Relaxed surfaces of Li2HgSnTe4 (Pmn21)

Miller indices refer to the conventional cell with roughly a = 9.0 Å, b = 7.8 Å, c = 7.4 Å. A slab's termination, or an adsorbate's site, needn't be the most stable one. Unless it was free, the lattice is the bulk crystal's, which may come from another functional.

A (010) slab (4 Hg, 8 Li, 4 Sn and 16 Te atoms), relaxed in r2SCAN+rVV10:
32
Lattice="7.4368 0 0 0 8.9701 0 0 0 27.3819" pbc="T T F"
Te 4.587 2.195 6.945
Te 4.587 6.775 6.945
Li 7.2 2.284 7.703
Li 7.2 6.686 7.703
Te 1.018 0 8.342
Sn 3.804 0 8.429
Hg 3.992 4.485 8.508
Te 1.029 4.485 8.572
Hg 0.076 0 10.99
Te 4.663 0 11.047
Sn 0.07 4.485 11.143
Te 4.741 4.485 11.218
Li 3.725 2.219 12.289
Li 3.725 6.752 12.289
Te 0.991 2.261 12.505
Te 0.991 6.709 12.505
Te 4.709 2.224 14.877
Te 4.709 6.746 14.877
Li 0.007 2.266 15.093
Li 0.007 6.704 15.093
Te 1.023 0 16.164
Sn 3.789 0 16.239
Te 0.944 4.485 16.334
Hg 3.795 4.485 16.391
Te 4.747 0 18.809
Hg 0.274 0 18.873
Sn 0.085 4.485 18.953
Te 4.736 4.485 19.04
Li 3.481 2.201 19.678
Li 3.481 6.769 19.678
Te 0.869 2.29 20.437
Te 0.869 6.68 20.437

A (110) slab (4 Hg, 8 Li, 4 Sn and 16 Te atoms), relaxed in r2SCAN+rVV10:
32
Lattice="7.4368 0 0 0 11.8811 0 0 0 25.0853" pbc="T T F"
Te 0.938 2.702 6.997
Te 4.678 11.627 7.622
Hg 3.511 2.238 7.908
Li 7.292 0.481 8.073
Te 0.824 6.916 8.432
Li 3.483 6.861 8.797
Sn 0.125 4.382 9.042
Te 4.757 4.446 9.049
Te 1.049 10.859 9.967
Sn 3.814 10.99 10.172
Li 0.131 8.37 10.613
Te 4.782 8.449 10.623
Li 3.795 3.508 11.449
Te 1.032 3.467 11.508
Hg 0.076 0.792 11.878
Te 4.678 0.96 12.013
Te 0.96 7.535 13.072
Hg 3.794 7.703 13.208
Li 0.077 4.987 13.637
Te 4.75 5.028 13.577
Te 1.063 0.046 14.463
Li 3.85 0.125 14.472
Sn 0.096 9.386 14.914
Te 4.767 9.518 15.118
Te 1.039 4.049 16.036
Sn 3.843 4.113 16.043
Li 7.201 1.634 16.288
Te 4.542 1.579 16.653
Li 3.573 8.014 17.013
Hg 7.229 6.256 17.177
Te 0.96 8.749 17.463
Te 4.657 5.793 18.088

A (120) slab (6 Hg, 12 Li, 6 Sn and 24 Te atoms), relaxed in r2SCAN+rVV10 with the first 22 atoms held:
48
Lattice="7.4368 0 0 0 19.5589 0 0 0 26.2718" pbc="T T F"
Li 7.429 12.392 10.79
Te 0.914 14.922 11.039
Hg 3.753 14.974 11.157
Hg 0.035 0.471 11.541
Te 4.633 0.523 11.66
Li 3.71 3.053 11.909
Te 0.971 3.144 11.986
Te 4.69 8.246 12.474
Li 7.429 8.24 12.593
Te 0.986 10.751 12.694
Sn 3.746 10.819 12.849
Sn 0.027 15.957 13.423
Te 4.705 16.025 13.578
Li 3.71 18.536 13.679
Te 0.971 18.53 13.798
Te 4.69 4.073 14.286
Li 7.429 4.164 14.363
Te 0.914 6.694 14.612
Hg 3.753 6.746 14.73
Hg 0.035 11.802 15.114
Te 4.633 11.854 15.233
Li 3.71 14.384 15.482
Te 4.605 0.834 7.091
Te 0.882 3.869 7.426
Li 7.196 1.451 7.745
Hg 3.44 3.099 8.164
Te 4.538 16.359 8.796
Te 0.994 19.023 9.084
Sn 3.774 18.942 9.299
Li 7.154 16.697 9.429
Sn 0.056 4.768 9.912
Te 4.685 4.784 9.985
Te 0.74 7.37 10.117
Li 3.404 7.19 10.301
Te 4.611 12.257 10.656
Te 0.892 14.519 15.616
Li 7.122 0.028 15.971
Te 4.458 19.406 16.154
Te 0.967 2.434 16.287
Sn 3.774 2.45 16.36
Li 3.435 10.079 16.843
Sn 0.056 7.834 16.972
Te 4.712 7.753 17.187
Te 0.82 10.417 17.476
Hg 7.158 4.118 18.108
Li 3.478 5.767 18.526
Te 4.601 3.348 18.846
Te 0.886 6.384 19.181

A (230) slab (10 Hg, 20 Li, 10 Sn and 40 Te atoms), relaxed in r2SCAN+rVV10 with the first 48 atoms held:
80
Lattice="7.4368 0 0 0 31.0959 0 0 0 27.8332" pbc="T T F"
Te 0.986 10.937 11.533
Hg 0.035 0.593 11.569
Li 3.71 3.2 11.638
Te 4.69 8.423 11.602
Li 3.71 18.784 11.617
Te 4.69 23.915 11.635
Te 4.633 0.658 11.682
Te 0.971 3.299 11.704
Li 7.429 8.431 11.721
Sn 3.746 11.022 11.68
Sn 0.027 16.193 11.659
Te 0.971 18.791 11.736
Li 7.429 24.015 11.701
Te 0.914 26.557 11.657
Te 4.705 16.278 11.806
Hg 3.753 26.622 11.769
Hg 0.035 12.259 13.817
Te 4.69 20.09 13.85
Te 0.986 22.604 13.78
Te 4.69 4.486 13.882
Li 7.429 4.585 13.948
Te 0.914 7.127 13.904
Te 4.633 12.324 13.929
Li 3.71 14.866 13.885
Sn 3.746 22.689 13.927
Sn 0.027 27.859 13.906
Li 3.71 30.45 13.864
Hg 3.753 7.192 14.016
Te 0.971 14.966 13.951
Li 7.429 20.098 13.969
Te 0.971 30.458 13.984
Te 4.705 27.944 14.053
Te 0.986 3.174 16.028
Te 4.69 0.661 16.097
Li 3.71 11.021 16.112
Te 4.69 16.153 16.13
Hg 0.035 23.926 16.064
Li 3.71 26.533 16.133
Li 7.429 0.668 16.216
Sn 3.746 3.259 16.175
Sn 0.027 8.43 16.154
Te 0.971 11.029 16.231
Li 7.429 16.252 16.195
Te 0.914 18.794 16.152
Te 4.633 23.991 16.176
Te 0.971 26.633 16.198
Te 4.705 8.515 16.3
Hg 3.753 18.859 16.264
Te 4.607 0.439 7.098
Te 0.885 3.491 7.093
Li 7.195 1.126 7.694
Hg 3.446 2.814 7.908
Te 0.999 30.405 9.249
Te 4.596 12.123 9.292
Te 0.851 15.068 9.269
Te 4.54 27.726 9.263
Te 0.746 7.281 9.37
Sn 0.059 4.673 9.458
Te 4.687 4.695 9.53
Sn 3.781 30.354 9.464
Li 3.408 7.117 9.573
Li 7.237 12.655 9.838
Li 7.157 28.131 9.848
Hg 3.425 14.504 10.096
Hg 7.143 4.948 17.737
Li 3.519 6.797 17.995
Li 3.439 22.417 17.985
Li 7.126 12.335 18.26
Te 0.969 14.757 18.303
Sn 3.777 14.779 18.376
Sn 0.062 20.194 18.369
Te 0.878 7.329 18.541
Te 4.464 12.171 18.463
Te 4.57 4.384 18.564
Te 4.717 20.143 18.584
Te 0.821 22.822 18.57
Hg 7.165 16.638 19.925
Li 3.476 18.326 20.14
Te 4.603 15.961 20.74
Te 0.889 19.013 20.735
